Relaxed structures from a DFT study of the aqueous cleavage of the Si-O bond of Si(CH3)3-OSi(OH)3 (a cluster model of a silylated oxide or low-k film) by water (helped by HF); 3 further explicit waters

They can include metastable forms and fragments. Learned potentials proposed many of the starting structures.

The reactants' complex (3 C, 1 F, 21 H, 8 O and 2 Si atoms, singlet), relaxed in B3LYP-D4 in a continuum of water:
35
pbc="F F F"
C 2.915 -0.127 -0.768
Si 1.738 -1.355 -0.013
C 1.998 -3.066 -0.698
C 1.835 -1.34 1.848
O 0.184 -0.861 -0.461
Si -1.33 -0.955 0.134
O -1.54 -2.532 0.534
O -2.435 -0.531 -0.981
O -1.417 0.033 1.442
O -3.618 1.535 1.578
F -3.123 1.99 -0.976
O 0.228 2.232 1.153
O -0.857 2.784 -1.142
O 0.182 0.928 -2.631
H 3.952 -0.375 -0.484
H 2.699 0.894 -0.416
H 2.854 -0.135 -1.868
H 1.272 -3.777 -0.272
H 1.882 -3.071 -1.795
H 3.012 -3.429 -0.46
H 1.663 -0.327 2.246
H 1.091 -2.018 2.294
H 2.835 -1.671 2.177
H -2.389 -2.804 0.913
H -2.725 0.42 -1.035
H -2.259 0.553 1.589
H -3.496 2.328 2.123
H -3.525 1.84 0.64
H 0.047 2.872 1.859
H -0.294 1.428 1.386
H -0.427 2.638 -0.23
H 0.234 0.217 -1.955
H -1.878 2.47 -1.066
H -0.409 2.118 -1.768
H 1.101 1.094 -2.895

The products' complex (3 C, 1 F, 21 H, 8 O and 2 Si atoms, singlet), relaxed in B3LYP-D4 in a continuum of water:
35
pbc="F F F"
C 2.222 -2.302 -1.691
Si 2.354 -0.683 -0.778
C 2.819 0.725 -1.901
C 3.502 -0.828 0.684
O -3.277 -1.899 2.475
Si -2.338 -0.981 1.501
O -2.234 0.569 2.024
O -2.876 -1.064 -0.027
O -0.828 -1.64 1.548
O -1.42 0.371 -1.766
F -1.451 2.985 -0.674
O -3.689 2.439 0.826
O -0.081 1.971 0.961
O 0.815 -0.264 -0.213
H 3.206 -2.607 -2.086
H 1.864 -3.103 -1.022
H 1.522 -2.223 -2.538
H 3.819 0.562 -2.336
H 2.098 0.821 -2.729
H 2.838 1.679 -1.349
H 3.559 0.123 1.239
H 3.157 -1.612 1.379
H 4.52 -1.093 0.353
H -2.863 1.239 1.626
H -2.4 -0.518 -0.716
H -0.393 -1.765 2.405
H -1.539 1.317 -1.55
H -0.55 0.15 -1.364
H -3.001 2.717 0.183
H -0.784 2.543 0.081
H -4.414 2.086 0.286
H -0.751 1.509 1.523
H 0.39 1.221 0.502
H 0.353 -0.877 0.405
H -4.149 -1.568 2.74
